Relaxed structures: F-43m ZnSe(100) on I4mm Pb2ZrTiO6(110) [perovskite (100)]

2 cells of ZnSe(100) on 1 of Pb2ZrTiO6(110), with [001] along [1-11]; the film is strained by +3.8% and +0.7% in the plane and −2.5% along its normal. The learned potential PET-MAD placed the film on the substrate, for up to three pairs of terminations. DFT then relaxed up to 6 Å on each side of the interface, with the rest of the substrate held and the rest of the film rigid, and the same atoms of each slab alone.

The strained slab of F-43m ZnSe(100) alone (14 Se and 14 Zn atoms), relaxed in r2SCAN+rVV10:
28
Lattice="5.7721 0 0 -0.1768 5.7694 0 0 0 30.24" pbc="T T F"
Zn 3.023 2.649 6.709
Se 4.639 1.08 6.785
Se 1.407 4.217 6.783
Zn 0.138 2.649 8.231
Zn 2.935 5.531 8.234
Se 1.631 1.214 9.602
Se 4.415 4.083 9.602
Zn 3.024 2.648 11.01
Zn 0.049 5.532 10.995
Se 4.509 1.204 12.346
Se 1.535 4.088 12.346
Zn 0.135 2.646 13.748
Zn 2.932 5.531 13.748
Se 1.623 1.204 15.098
Se 4.421 4.088 15.098
Zn 3.021 2.646 16.5
Zn 0.046 5.531 16.5
Se 4.509 1.204 17.85
Se 1.535 4.088 17.85
Zn 0.135 2.646 19.251
Zn 2.932 5.531 19.251
Se 1.611 1.211 20.602
Se 4.427 4.079 20.599
Zn 3.018 2.647 22.019
Zn 0.043 5.529 22.02
Se 4.345 1.039 23.419
Se 1.693 4.255 23.421
Zn 0.126 2.654 23.531

The interface (30 O, 10 Pb, 14 Se, 5 Ti, 14 Zn and 5 Zr atoms), relaxed in r2SCAN+rVV10:
78
Lattice="5.7721 0 0 -0.1768 5.7694 0 0 0 51.2" pbc="T T F"
O 0.216 2.483 6.816
O 3.113 5.479 6.824
O 3.178 2.519 6.903
Zr 1.514 4.131 6.9
O 0.097 5.491 6.881
Ti 4.5 1.241 7
Pb 1.519 1.359 8.693
Pb 4.305 4.229 8.668
O 4.66 1.079 8.795
O 1.671 3.965 8.847
O 3.076 2.59 10.828
Zr 4.483 1.246 10.876
O 0.354 2.541 10.865
Ti 1.515 4.126 10.868
O 3.079 5.32 10.861
O 0.221 5.396 10.851
O 1.716 3.934 12.792
O 4.691 1.049 12.91
Pb 1.448 1.395 12.851
Pb 4.246 4.279 12.851
Ti 4.495 1.239 14.861
O 0.276 2.449 14.861
O 3.178 2.515 14.861
Zr 1.508 4.136 14.861
O 3.156 5.418 14.861
O 0.105 5.496 14.861
O 4.691 1.049 16.811
Pb 1.448 1.395 16.87
O 1.716 3.934 16.929
Pb 4.246 4.279 16.87
Zr 4.482 1.251 18.879
O 0.358 2.534 18.879
O 3.08 2.611 18.879
Ti 1.52 4.124 18.879
O 3.074 5.334 18.879
O 0.204 5.4 18.879
Pb 1.493 1.393 20.812
O 1.661 3.93 20.837
O 4.718 1.001 20.944
Pb 4.387 4.34 20.897
O 0.477 2.259 22.801
Ti 4.507 1.298 22.936
Zr 1.605 4.092 22.904
O -0.078 5.19 22.901
O 3.334 2.71 22.963
O 2.974 5.608 22.963
O 4.868 1.074 24.736
Pb 1.396 1.406 24.851
Pb 4.573 4.506 24.859
O 1.262 3.774 25.001
Zn 1.606 4.044 26.919
Se 3.253 2.561 27.658
Se 0.094 5.641 27.708
Zn 1.778 1.247 29.131
Zn 4.519 4.093 29.119
Se 0.257 2.665 30.457
Se 3.052 5.542 30.465
Zn 4.632 1.218 31.858
Zn 1.651 4.102 31.863
Se 3.141 2.661 33.198
Se 0.167 5.545 33.198
Zn 1.741 1.218 34.599
Zn 4.539 4.103 34.599
Se 0.255 2.661 35.95
Se 3.053 5.545 35.95
Zn 4.627 1.218 37.351
Zn 1.653 4.103 37.351
Se 3.141 2.661 38.702
Se 0.167 5.545 38.702
Zn 1.741 1.218 40.103
Zn 4.539 4.103 40.103
Se 0.243 2.668 41.454
Se 3.059 5.536 41.451
Zn 4.624 1.216 42.871
Zn 1.65 4.104 42.871
Se 2.978 2.496 44.271
Se 0.325 5.712 44.273
Zn 4.531 4.11 44.382

The interface (30 O, 10 Pb, 14 Se, 5 Ti, 14 Zn and 5 Zr atoms), relaxed in r2SCAN+rVV10:
78
Lattice="5.7721 0 0 -0.1768 5.7694 0 0 0 53.76" pbc="T T F"
Pb 1.295 1.424 6.74
O 4.802 1.561 6.711
O 1.714 3.699 6.84
Pb 4.099 3.858 6.81
O -0.028 5.157 8.601
O 2.815 5.531 8.629
Zr 4.496 1.129 8.705
Ti 1.473 4.09 8.662
O 0.628 2.261 8.806
O 3.434 2.858 8.761
O 1.745 3.916 10.673
O 4.719 1.111 10.794
Pb 1.432 1.33 10.819
Pb 4.185 4.093 10.766
Ti 4.495 1.239 12.751
O 0.276 2.449 12.751
O 3.178 2.515 12.751
Zr 1.508 4.136 12.751
O 3.156 5.418 12.751
O 0.105 5.496 12.751
O 4.691 1.049 14.702
Pb 1.448 1.395 14.761
O 1.716 3.934 14.82
Pb 4.246 4.279 14.761
Zr 4.482 1.251 16.77
O 0.358 2.534 16.77
O 3.08 2.611 16.77
Ti 1.52 4.124 16.77
O 3.074 5.334 16.77
O 0.204 5.4 16.77
O 1.716 3.934 18.72
O 4.691 1.049 18.838
Pb 1.448 1.395 18.779
Pb 4.246 4.279 18.779
O 3.164 2.529 20.686
Ti 4.455 1.278 20.772
O 0.246 2.463 20.752
Zr 1.528 4.116 20.764
O 3.142 5.447 20.752
O 0.114 5.486 20.962
O 4.555 1.178 22.791
O 1.752 3.899 22.831
Pb 1.371 1.239 22.933
Pb 4.402 4.365 22.924
O 0.185 5.418 24.534
Ti 1.557 4.09 24.602
Zr 4.384 1.347 24.793
O 0.251 2.647 24.792
O 2.955 5.437 24.793
O 2.993 2.693 25.009
Se 5.476 0.288 27.337
Zn 0.33 1.793 28.97
Zn 3.814 5.385 28.97
Se 2.22 0.685 30.23
Se 4.979 3.53 30.23
Zn 0.68 4.939 31.616
Zn 3.62 2.088 31.677
Se 5.129 0.624 32.976
Se 2.136 3.526 32.996
Zn 0.742 2.079 34.385
Zn 3.54 4.963 34.385
Se 2.231 0.637 35.736
Se 5.028 3.521 35.736
Zn 3.628 2.079 37.137
Zn 0.654 4.963 37.137
Se 5.117 0.637 38.487
Se 2.142 3.521 38.487
Zn 0.742 2.079 39.889
Zn 3.54 4.963 39.889
Se 2.231 0.637 41.239
Se 5.028 3.521 41.239
Zn 3.644 2.098 42.635
Zn 0.636 4.947 42.636
Se 5.115 0.639 44.005
Se 2.142 3.523 44.005
Zn 1.13 1.709 45.301
Zn 3.156 5.342 45.3
Se 2.221 0.628 47

The strained slab of F-43m ZnSe(100) alone (14 Se and 14 Zn atoms), relaxed in r2SCAN+rVV10:
28
Lattice="5.7721 0 0 -0.1768 5.7694 0 0 0 33.6" pbc="T T F"
Se 5.08 0.676 6.928
Zn 3.848 5.362 8.649
Zn 0.359 1.762 8.65
Se 2.191 0.675 9.898
Se 4.987 3.559 9.896
Zn 3.57 2.135 11.318
Zn 0.635 4.98 11.316
Se 5.076 0.673 12.645
Se 2.101 3.557 12.671
Zn 0.702 2.115 14.057
Zn 3.5 5 14.057
Se 2.191 0.673 15.407
Se 4.988 3.558 15.407
Zn 3.588 2.115 16.809
Zn 0.614 5 16.809
Se 5.077 0.673 18.159
Se 2.102 3.558 18.159
Zn 0.702 2.115 19.561
Zn 3.5 5 19.561
Se 2.191 0.673 20.911
Se 4.988 3.558 20.911
Zn 3.604 2.134 22.307
Zn 0.596 4.984 22.308
Se 5.075 0.676 23.677
Se 2.102 3.559 23.677
Zn 1.09 1.745 24.973
Zn 3.116 5.378 24.971
Se 2.18 0.664 26.672
